Relaxed crystal structures

BiMgO(BO3) (Pnma), relaxed in HSE06:
{"group": "Pnma", "cell": {"a": 5.934, "b": 6.184, "c": 8.694}, "sites": [["Bi", "4c", -0.0047, 0.25, 0.372], ["Mg", "4a", 0, 0, 0], ["B", "4c", 0.3036, 0.25, 0.7797], ["O", "4c", 0.093, 0.25, 0.1399], ["O", "4c", 0.8314, 0.25, 0.8755], ["O", "8d", 0.2882, 0.0598, 0.8655]]}

CaBi2Mg2Si3O12 (I41/acd), relaxed in HSE06:
{"group": "I4_1/acd", "origin": 2, "cell": {"a": 12.255, "c": 12.227}, "sites": [["Bi", "16e", 0.1192, 0, 0.25], ["Ca", "8b", 0, 0.25, 0.125], ["Mg", "16c", 0, 0, 0], ["Si", "16e", 0.3737, 0, 0.25], ["Si", "8a", 0, 0.25, 0.375], ["O", "32g", 0.9585, 0.0488, 0.1578], ["O", "32g", 0.1575, 0.9601, 0.0496], ["O", "32g", 0.0518, 0.159, 0.9601]]}

BiMgSiBO6 (P21/c), relaxed in HSE06:
{"group": "P2_1/n", "cell": {"a": 9.49, "b": 8.856, "c": 5.17, "beta": 105.46}, "sites": [["Bi", "4e", -0.0125, 0.3001, 0.2705], ["Mg", "4e", -0.0086, 0.9045, 0.2473], ["Si", "4e", 0.285, 0.0813, 0.233], ["B", "4e", 0.2827, 0.9027, 0.7241], ["O", "4e", 0.1079, 0.0913, 0.1515], ["O", "4e", 0.1228, 0.9082, 0.6428], ["O", "4e", 0.3681, 0.2391, 0.3181], ["O", "4e", 0.3491, 0.761, 0.8118], ["O", "4e", 0.336, 0.0133, 0.9746], ["O", "4e", 0.3398, 0.9707, 0.5006]]}

Bi2MgB4O10 (P21/c), relaxed in HSE06:
{"group": "P2_1/c", "cell": {"a": 4.607, "b": 7.394, "c": 9.542, "beta": 91.56}, "sites": [["Bi", "4e", 0.993, 0.0954, 0.336], ["Mg", "2a", 0, 0, 0], ["B", "4e", 0.4681, 0.2576, 0.0877], ["B", "4e", 0.5284, 0.4032, 0.3433], ["O", "4e", 0.2415, 0.3816, 0.044], ["O", "4e", 0.6578, 0.2909, 0.465], ["O", "4e", 0.6502, 0.3325, 0.2071], ["O", "4e", 0.3309, 0.0851, 0.1361], ["O", "4e", 0.2233, 0.4072, 0.3424]]}

Bi7Mg5SiB15O40 (P1), relaxed in HSE06:
{"group": "P1", "cell": {"a": 9.243, "b": 7.401, "c": 9.534, "alpha": 90.36, "beta": 91.46, "gamma": 89.96}, "sites": [["Mg", "1a", 0.4965, 0.095, 0.336], ["Bi", "1a", 0.9939, 0.1545, 0.3417], ["Bi", "1a", -0.0056, 0.6601, 0.1728], ["Bi", "1a", 0.4899, 0.6507, 0.1791], ["Bi", "1a", -0.0045, 0.9613, 0.6735], ["Bi", "1a", 0.4792, 0.9589, 0.6607], ["Bi", "1a", 0.4801, 0.466, 0.8506], ["Bi", "1a", 0.9874, 0.4675, 0.8477], ["Mg", "1a", -0.0115, 0.0606, 0.0099], ["Mg", "1a", 0.489, 0.0611, 0.0112], ["Mg", "1a", -0.009, 0.565, 0.5066], ["Mg", "1a", 0.4765, 0.5393, 0.505], ["B", "1a", 0.2245, 0.3204, 0.0964], ["B", "1a", 0.7181, 0.318, 0.0987], ["B", "1a", 0.2558, 0.8182, 0.4196], ["B", "1a", 0.7545, 0.8244, 0.423], ["B", "1a", 0.2552, 0.8045, 0.9222], ["B", "1a", 0.7533, 0.8026, 0.9244], ["B", "1a", 0.2217, 0.3018, 0.593], ["Si", "1a", 0.7183, 0.294, 0.5857], ["B", "1a", 0.252, 0.4565, 0.3501], ["B", "1a", 0.7539, 0.4763, 0.3413], ["B", "1a", 0.2288, 0.9697, 0.1676], ["B", "1a", 0.7226, 0.9666, 0.1693], ["B", "1a", 0.2229, 0.6554, 0.6652], ["B", "1a", 0.7222, 0.6668, 0.6675], ["B", "1a", 0.2519, 0.1566, 0.8504], ["B", "1a", 0.7503, 0.1498, 0.8599], ["O", "1a", 0.11, 0.4442, 0.0512], ["O", "1a", 0.6041, 0.4405, 0.0528], ["O", "1a", 0.3686, 0.94, 0.4578], ["O", "1a", 0.866, 0.9513, 0.4679], ["O", "1a", 0.3677, 0.6806, 0.9651], ["O", "1a", 0.8676, 0.6778, 0.9672], ["O", "1a", 0.1055, 0.178, 0.5536], ["O", "1a", 0.592, 0.1671, 0.5253], ["O", "1a", 0.3128, 0.3473, 0.4714], ["O", "1a", 0.8271, 0.3571, 0.4621], ["O", "1a", 0.1635, 0.8539, 0.0455], ["O", "1a", 0.6593, 0.8539, 0.0466], ["O", "1a", 0.159, 0.7703, 0.5439], ["O", "1a", 0.662, 0.7765, 0.5473], ["O", "1a", 0.3167, 0.2712, 0.9712], ["O", "1a", 0.8133, 0.2658, 0.9765], ["O", "1a", 0.3141, 0.3941, 0.2134], ["O", "1a", 0.8121, 0.4045, 0.2094], ["O", "1a", 0.1637, 0.8957, 0.3017], ["O", "1a", 0.6622, 0.8947, 0.305], ["O", "1a", 0.1628, 0.726, 0.803], ["O", "1a", 0.6636, 0.7275, 0.8045], ["O", "1a", 0.3112, 0.2259, 0.7133], ["O", "1a", 0.8145, 0.2156, 0.7188], ["O", "1a", 0.1545, 0.1483, 0.1435], ["O", "1a", 0.6499, 0.1492, 0.1557], ["O", "1a", 0.3202, 0.6427, 0.3716], ["O", "1a", 0.8263, 0.6537, 0.3723], ["O", "1a", 0.3221, 0.9754, 0.8718], ["O", "1a", 0.8233, 0.9722, 0.8766], ["O", "1a", 0.1522, 0.4755, 0.6447], ["O", "1a", 0.6451, 0.4819, 0.6428], ["O", "1a", 0.0988, 0.4645, 0.3485], ["O", "1a", 0.604, 0.4763, 0.3501], ["O", "1a", 0.3797, 0.9799, 0.1733], ["O", "1a", 0.8754, 0.97, 0.168], ["O", "1a", 0.3748, 0.6531, 0.6641], ["O", "1a", 0.874, 0.6491, 0.6657], ["O", "1a", 0.0995, 0.1527, 0.8512], ["O", "1a", 0.5995, 0.1511, 0.8509]]}

BiMgBeO2(AsO4) (P21/c), relaxed in HSE06:
{"group": "P2_1/n", "cell": {"a": 9.793, "b": 8.985, "c": 5.481, "beta": 106.1}, "sites": [["Bi", "4e", 0.994, 0.2962, 0.3045], ["Mg", "4e", 0.9928, 0.9113, 0.253], ["As", "4e", 0.2895, 0.0917, 0.2368], ["Be", "4e", 0.2814, 0.8988, 0.7081], ["O", "4e", 0.1084, 0.0893, 0.1397], ["O", "4e", 0.1122, 0.9031, 0.6315], ["O", "4e", 0.3526, 0.2609, 0.3261], ["O", "4e", 0.3715, 0.7565, 0.8266], ["O", "4e", 0.3478, 0.0339, 0.9878], ["O", "4e", 0.3453, 0.9759, 0.4866]]}

CaBiMgSbO6 (P21), relaxed in HSE06:
{"group": "P2_1", "cell": {"a": 5.479, "b": 5.697, "c": 7.865, "beta": 90.29}, "sites": [["Bi", "2a", 0.7412, 0.055, 0.0233], ["Ca", "2a", 0.7573, 0.9435, 0.4961], ["Sb", "2a", 0.7485, 0.4867, 0.7428], ["Mg", "2a", 0.2455, -0.0012, 0.7425], ["O", "2a", 0.8378, 0.4567, 0.9914], ["O", "2a", 0.6587, 0.5348, 0.5064], ["O", "2a", 0.4501, 0.298, 0.791], ["O", "2a", 0.0517, 0.6763, 0.7209], ["O", "2a", 0.4563, 0.2648, 0.1945], ["O", "2a", 0.0634, 0.7021, 0.3059]]}

BiMg2SbO6 (R3), relaxed in r2SCAN:
{"group": "R3", "cell": {"a": 5.405, "c": 14.167}, "sites": [["Sb", "3a", 0, 0, 0], ["Mg", "3a", 0, 0, 0.5109], ["Mg", "3a", 0, 0, 0.3004], ["Bi", "3a", 0, 0, 0.7821], ["O", "9b", 0.0912, 0.3462, 0.0715], ["O", "9b", 0.6355, 0.9493, 0.5769]]}

YBiMgGeO6 (P21), relaxed in HSE06:
{"group": "P2_1", "cell": {"a": 5.316, "b": 5.551, "c": 7.641, "beta": 90.19}, "sites": [["Bi", "2a", 0.74, 0.052, 0.0011], ["Y", "2a", 0.7649, 0.9448, 0.4996], ["Ge", "2a", 0.7497, 0.5078, 0.7425], ["Mg", "2a", 0.2511, 0.0052, 0.7473], ["O", "2a", 0.84, 0.4865, 0.9859], ["O", "2a", 0.6467, 0.5453, 0.5085], ["O", "2a", 0.4532, 0.3263, 0.7864], ["O", "2a", 0.0369, 0.7, 0.6932], ["O", "2a", 0.4285, 0.3019, 0.2085], ["O", "2a", 0.0631, 0.7252, 0.309]]}

LaBiMgSiO6 (P21), relaxed in r2SCAN:
{"group": "P2_1", "cell": {"a": 5.421, "b": 5.431, "c": 7.593, "beta": 89.6}, "sites": [["Bi", "2a", 0.7402, 0.04, -0.0006], ["La", "2a", 0.7528, 0.9792, 0.5002], ["Si", "2a", 0.7533, 0.4739, 0.7464], ["Mg", "2a", 0.2455, -0.0166, 0.7513], ["O", "2a", 0.7973, 0.4487, 0.9824], ["O", "2a", 0.6989, 0.4762, 0.5151], ["O", "2a", 0.5311, 0.2217, 0.7719], ["O", "2a", -0.0221, 0.7084, 0.7255], ["O", "2a", 0.4963, 0.191, 0.2228], ["O", "2a", 0.0141, 0.7415, 0.285]]}

LaBiMgSiO6 (R3), relaxed in r2SCAN:
{"group": "R3", "cell": {"a": 5.368, "c": 13.369}, "sites": [["Si", "3a", 0, 0, 0.003], ["Mg", "3a", 0, 0, 0.5105], ["Bi", "3a", 0, 0, 0.2789], ["La", "3a", 0, 0, 0.7614], ["O", "9b", 0.1228, 0.3212, 0.0775], ["O", "9b", 0.8906, 0.6897, 0.9258]]}

LaBiMgSiO6 (P21), relaxed in HSE06:
{"group": "P2_1", "cell": {"a": 5.418, "b": 5.424, "c": 7.582, "beta": 89.41}, "sites": [["Bi", "2a", 0.7369, 0.04, -0.0019], ["La", "2a", 0.7535, 0.9779, 0.5], ["Si", "2a", 0.7529, 0.4705, 0.7457], ["Mg", "2a", 0.2439, -0.0193, 0.751], ["O", "2a", 0.7959, 0.4436, 0.982], ["O", "2a", 0.6954, 0.4718, 0.5153], ["O", "2a", 0.5326, 0.2153, 0.7727], ["O", "2a", -0.0249, 0.7062, 0.7233], ["O", "2a", 0.4988, 0.1847, 0.2216], ["O", "2a", 0.014, 0.7395, 0.2871]]}
